Relaxed structures: KPtO6I

Films of KPtO6I with (11-20) faces were cut to different thicknesses. Each has the bulk's composition, and bare surfaces. Indices refer to the conventional cell of the ordered crystal (P312). The in-plane lattice was held at the bulk's, and all atoms relaxed.

KPtO6I (P312), relaxed in PBEsol:
{"group": "P312", "cell": {"a": 5.193, "c": 6.002}, "sites": [["I", "1f", "2/3", "1/3", 0.5], ["K", "1a", 0, 0, 0], ["O", "6l", 0.373, 0.0103, 0.6785], ["Pt", "1d", "1/3", "2/3", 0.5]]}

KPtO6I (P312), relaxed in r2SCAN+D3(BJ)-ATM:
{"group": "P312", "cell": {"a": 5.177, "c": 5.954}, "sites": [["I", "1f", "2/3", "1/3", 0.5], ["K", "1a", 0, 0, 0], ["O", "6l", 0.3752, 0.0146, 0.6791], ["Pt", "1d", "1/3", "2/3", 0.5]]}

The (11-20) surface of KPtO6I (P312), 5.2 Å film, relaxed in HSE06:
18
Lattice="6.0726 0 0 0 8.9375 0 0 0 17.587" pbc="T T F"
O 4.937 6.365 6.535
O 3.964 2.628 6.748
I 3.599 7.431 6.993
O 4.616 0.085 7.168
O 2.113 0.254 7.637
K 5.927 4.248 7.824
Pt 3.408 1.467 7.96
O 1.945 6.007 7.97
O 2.188 2.797 8.728
O 3.884 7.265 8.86
O 4.127 1.538 9.617
Pt 2.664 5.936 9.627
K 0.145 8.717 9.763
O 3.959 4.723 9.95
O 1.456 4.553 10.419
I 2.474 2.962 10.594
O 2.109 7.097 10.839
O 1.135 1.896 11.052

The (11-20) surface of KPtO6I (P312), 5.2 Å film, relaxed in PBEsol:
18
Lattice="6.0022 0 0 0 8.994 0 0 0 17.587" pbc="T T F"
O 4.992 6.414 6.564
O 4 2.642 6.778
I 3.608 7.483 6.984
O 4.662 0.098 7.243
O 2.129 0.219 7.618
K 5.857 4.285 7.869
O 1.945 6.067 7.904
Pt 3.399 1.471 7.986
O 2.13 2.801 8.687
O 3.872 7.298 8.9
Pt 2.603 5.968 9.601
O 4.057 1.57 9.683
K 0.145 8.782 9.718
O 3.873 4.716 9.969
O 1.34 4.595 10.344
I 2.394 2.986 10.603
O 2.003 7.139 10.809
O 1.01 1.917 11.023

The (11-20) surface of KPtO6I (P312), 5.2 Å film, relaxed in r2SCAN:
18
Lattice="6.0185 0 0 0 8.9788 0 0 0 17.587" pbc="T T F"
O 4.986 6.406 6.555
O 3.961 2.651 6.763
I 3.612 7.465 6.972
O 4.639 0.093 7.196
O 2.108 0.232 7.631
K 5.858 4.261 7.896
O 1.92 6.044 7.937
Pt 3.393 1.473 7.974
O 2.141 2.801 8.718
O 3.877 7.291 8.869
Pt 2.625 5.962 9.613
O 4.099 1.554 9.65
K 0.161 8.751 9.691
O 3.911 4.721 9.956
O 1.38 4.582 10.391
I 2.407 2.976 10.615
O 2.058 7.141 10.824
O 1.033 1.916 11.032

The (11-20) surface of KPtO6I (P312), 5.2 Å film, relaxed in r2SCAN+D3(BJ)-ATM:
18
Lattice="5.9542 0 0 0 8.9659 0 0 0 17.587" pbc="T T F"
O 4.939 6.394 6.54
O 3.899 2.651 6.752
I 3.569 7.454 6.968
O 4.595 0.096 7.184
O 2.066 0.226 7.641
K 5.794 4.248 7.884
O 1.883 6.043 7.947
Pt 3.35 1.472 7.97
O 2.101 2.796 8.725
O 3.853 7.279 8.862
O 4.071 1.56 9.64
Pt 2.604 5.955 9.617
K 0.16 8.731 9.703
O 3.888 4.709 9.946
O 1.36 4.579 10.403
I 2.385 2.971 10.619
O 2.055 7.134 10.836
O 1.015 1.911 11.047

The (11-20) surface of KPtO6I (P312), 7.8 Å film, relaxed in HSE06:
27
Lattice="6.0726 0 0 0 8.9375 0 0 0 20.1835" pbc="T T F"
O 2.707 2.347 6.218
O 4.46 6.215 6.677
O 3.974 0.046 6.899
I 3.103 7.22 7.229
K 0.086 4.463 7.393
Pt 2.858 1.414 7.695
O 1.638 0.145 7.962
O 1.99 6.1 8.415
O 1.814 2.842 8.724
O 3.879 7.509 9.003
O 4.069 1.847 9.054
O 4.027 4.507 9.277
I 3.036 3.187 10.092
Pt 3.036 6.106 10.092
K 0 8.647 10.092
O 2.046 4.507 10.906
O 2.004 1.847 11.129
O 2.194 7.509 11.18
O 4.258 2.842 11.46
O 4.083 6.1 11.769
O 4.434 0.145 12.222
Pt 3.214 1.414 12.489
K 5.987 4.463 12.79
I 2.969 7.22 12.955
O 2.098 0.046 13.284
O 1.613 6.215 13.507
O 3.365 2.347 13.965

The (11-20) surface of KPtO6I (P312), 7.8 Å film, relaxed in PBEsol:
27
Lattice="6.0022 0 0 0 8.994 0 0 0 20.1835" pbc="T T F"
O 2.517 2.336 6.105
O 4.438 6.298 6.636
O 4.169 0.078 6.942
I 3.096 7.333 7.258
K 0.062 4.531 7.516
Pt 3.009 1.47 7.55
O 2.114 0.07 8.393
O 1.989 6.136 8.388
O 1.871 2.872 8.586
O 4.127 1.846 9.119
O 4.006 7.409 9.073
O 4.042 4.518 9.345
I 3.001 3.119 10.092
Pt 3.001 6.088 10.092
K 0 8.93 10.092
O 1.96 4.518 10.838
O 1.875 1.846 11.065
O 1.996 7.409 11.11
O 4.132 2.872 11.598
O 3.889 0.07 11.79
O 4.013 6.136 11.796
Pt 2.993 1.47 12.633
K 5.94 4.531 12.667
I 2.906 7.333 12.925
O 1.833 0.078 13.241
O 1.564 6.298 13.548
O 3.486 2.336 14.079

The (11-20) surface of KPtO6I (P312), 7.8 Å film, relaxed in r2SCAN:
27
Lattice="6.0185 0 0 0 8.9788 0 0 0 20.1835" pbc="T T F"
O 2.608 2.385 6.209
O 4.419 6.25 6.668
O 3.921 0.051 6.853
I 3.034 7.251 7.199
K 0.068 4.446 7.373
Pt 2.809 1.418 7.679
O 1.6 0.116 7.962
O 1.917 6.138 8.428
O 1.753 2.844 8.734
O 4.052 1.856 9.019
O 3.836 7.568 8.991
O 3.994 4.54 9.251
I 3.009 3.211 10.092
Pt 3.009 6.153 10.092
K 0 8.659 10.092
O 2.025 4.54 10.933
O 1.966 1.856 11.165
O 2.182 7.568 11.193
O 4.265 2.844 11.45
O 4.101 6.138 11.755
O 4.419 0.116 12.221
Pt 3.21 1.418 12.505
K 5.951 4.446 12.81
I 2.985 7.251 12.984
O 2.098 0.051 13.33
O 1.599 6.25 13.515
O 3.41 2.385 13.974

The (11-20) surface of KPtO6I (P312), 7.8 Å film, relaxed in r2SCAN+D3(BJ)-ATM:
27
Lattice="5.9542 0 0 0 8.9659 0 0 0 20.1835" pbc="T T F"
O 2.599 2.399 6.215
O 4.371 6.236 6.667
O 3.886 0.048 6.85
I 2.99 7.239 7.2
K 0.06 4.42 7.36
Pt 2.78 1.418 7.678
O 1.56 0.124 7.949
O 1.878 6.13 8.434
O 1.722 2.839 8.735
O 4.02 1.847 9.023
O 3.796 7.561 8.988
O 3.959 4.533 9.248
I 2.977 3.205 10.092
Pt 2.977 6.146 10.092
K 0 8.655 10.092
O 1.995 4.533 10.935
O 1.935 1.847 11.16
O 2.158 7.561 11.196
O 4.232 2.839 11.449
O 4.077 6.13 11.75
O 4.394 0.124 12.235
Pt 3.174 1.418 12.505
K 5.894 4.42 12.823
I 2.965 7.239 12.984
O 2.068 0.048 13.333
O 1.583 6.236 13.516
O 3.355 2.399 13.968

The (11-20) surface of KPtO6I (P312), 10.4 Å film, relaxed in HSE06:
36
Lattice="6.0726 0 0 0 8.9375 0 0 0 22.78" pbc="T T F"
O 3.065 2.337 6.262
O 4.583 6.199 6.681
O 4.182 0.003 7
I 3.225 7.213 7.202
K 0.073 4.365 7.483
Pt 3.052 1.407 7.747
O 1.785 0.162 7.889
O 2.053 6.002 8.299
O 1.945 2.824 8.676
O 3.882 7.439 9.015
O 4.178 1.853 9.18
O 4.037 4.473 9.411
K 6.044 8.869 9.88
Pt 2.963 6.038 10.026
I 3.001 3.11 10.203
O 1.946 4.491 10.846
O 2.05 1.753 11.05
O 1.938 7.433 11.065
O 4.135 2.964 11.715
O 4.023 6.221 11.73
O 4.127 0.023 11.934
I 3.072 7.578 12.577
Pt 3.11 1.57 12.754
K 0.028 4.4 12.9
O 2.036 0.004 13.369
O 1.894 6.322 13.6
O 2.191 2.97 13.765
O 4.128 7.292 14.104
O 4.02 1.533 14.481
O 4.288 4.63 14.891
Pt 3.021 5.875 15.033
K 5.999 8.833 15.297
I 2.848 2.744 15.578
O 1.891 4.472 15.78
O 1.489 1.73 16.099
O 3.008 6.806 16.518

The (11-20) surface of KPtO6I (P312), 10.4 Å film, relaxed in PBEsol:
36
Lattice="6.0022 0 0 0 8.994 0 0 0 22.78" pbc="T T F"
O 2.901 2.353 6.229
O 4.579 6.264 6.633
O 4.154 0.025 6.953
I 3.175 7.263 7.153
K 0.058 4.398 7.489
Pt 2.998 1.401 7.721
O 1.787 0.073 7.905
O 1.99 6.044 8.283
O 1.849 2.789 8.667
O 3.864 7.485 9.008
O 4.169 1.876 9.106
O 3.985 4.529 9.368
K 5.969 8.935 9.861
Pt 2.919 6.09 10.007
I 2.944 3.136 10.2
O 1.871 4.557 10.832
O 1.899 7.489 11.018
O 2.001 1.744 11.09
O 4.001 6.241 11.69
O 4.104 2.992 11.762
O 4.132 0.06 11.948
I 3.058 7.633 12.58
Pt 3.083 1.593 12.773
K 0.033 4.438 12.918
O 2.017 0.032 13.412
O 1.833 6.373 13.674
O 2.138 2.988 13.772
O 4.153 7.286 14.113
O 4.012 1.547 14.497
O 4.216 4.57 14.875
Pt 3.004 5.898 15.059
K 5.944 8.895 15.291
I 2.827 2.766 15.627
O 1.848 4.522 15.827
O 1.424 1.767 16.147
O 3.101 6.85 16.551

The (11-20) surface of KPtO6I (P312), 10.4 Å film, relaxed in r2SCAN:
36
Lattice="6.0185 0 0 0 8.9788 0 0 0 22.78" pbc="T T F"
O 3.01 2.371 6.247
O 4.569 6.234 6.668
O 4.167 0.007 6.969
I 3.181 7.244 7.162
K 0.045 4.342 7.475
Pt 3.026 1.408 7.731
O 1.765 0.131 7.875
O 1.992 6.034 8.281
O 1.889 2.82 8.673
O 3.847 7.485 9.004
O 4.168 1.863 9.158
O 3.998 4.504 9.383
K 5.991 8.912 9.864
Pt 2.921 6.077 10.012
I 2.96 3.13 10.203
O 1.892 4.522 10.847
O 2.016 1.753 11.066
O 1.901 7.483 11.052
O 4.118 2.994 11.728
O 4.002 6.243 11.714
O 4.127 0.032 11.933
I 3.059 7.62 12.577
Pt 3.097 1.588 12.768
K 0.028 4.422 12.916
O 2.021 0.014 13.397
O 1.85 6.352 13.622
O 2.171 2.996 13.776
O 4.129 7.309 14.107
O 4.026 1.545 14.499
O 4.254 4.62 14.905
Pt 2.993 5.897 15.049
K 5.974 8.832 15.305
I 2.837 2.755 15.618
O 1.852 4.496 15.811
O 1.45 1.745 16.111
O 3.008 6.86 16.533

The (11-20) surface of KPtO6I (P312), 10.4 Å film, relaxed in r2SCAN+D3(BJ)-ATM:
36
Lattice="5.9542 0 0 0 8.9659 0 0 0 22.78" pbc="T T F"
O 2.983 2.383 6.255
O 4.524 6.224 6.673
O 4.129 0.008 6.967
I 3.137 7.234 7.165
K 0.031 4.309 7.46
Pt 2.992 1.408 7.731
O 1.726 0.136 7.866
O 1.951 6.026 8.283
O 1.852 2.813 8.679
O 3.802 7.481 9.004
O 4.134 1.862 9.158
O 3.96 4.497 9.381
K 5.928 8.904 9.873
Pt 2.883 6.069 10.013
I 2.926 3.125 10.204
O 1.86 4.514 10.851
O 1.985 1.748 11.068
O 1.865 7.471 11.058
O 4.089 2.988 11.722
O 3.969 6.231 11.711
O 4.094 0.031 11.929
I 3.028 7.608 12.576
Pt 3.071 1.586 12.767
K 0.027 4.421 12.907
O 1.994 0.014 13.399
O 1.821 6.345 13.622
O 2.153 2.998 13.776
O 4.102 7.296 14.101
O 4.004 1.543 14.496
O 4.228 4.619 14.914
Pt 2.962 5.891 15.049
K 5.924 8.792 15.32
I 2.817 2.751 15.615
O 1.825 4.491 15.813
O 1.43 1.741 16.107
O 2.971 6.866 16.525
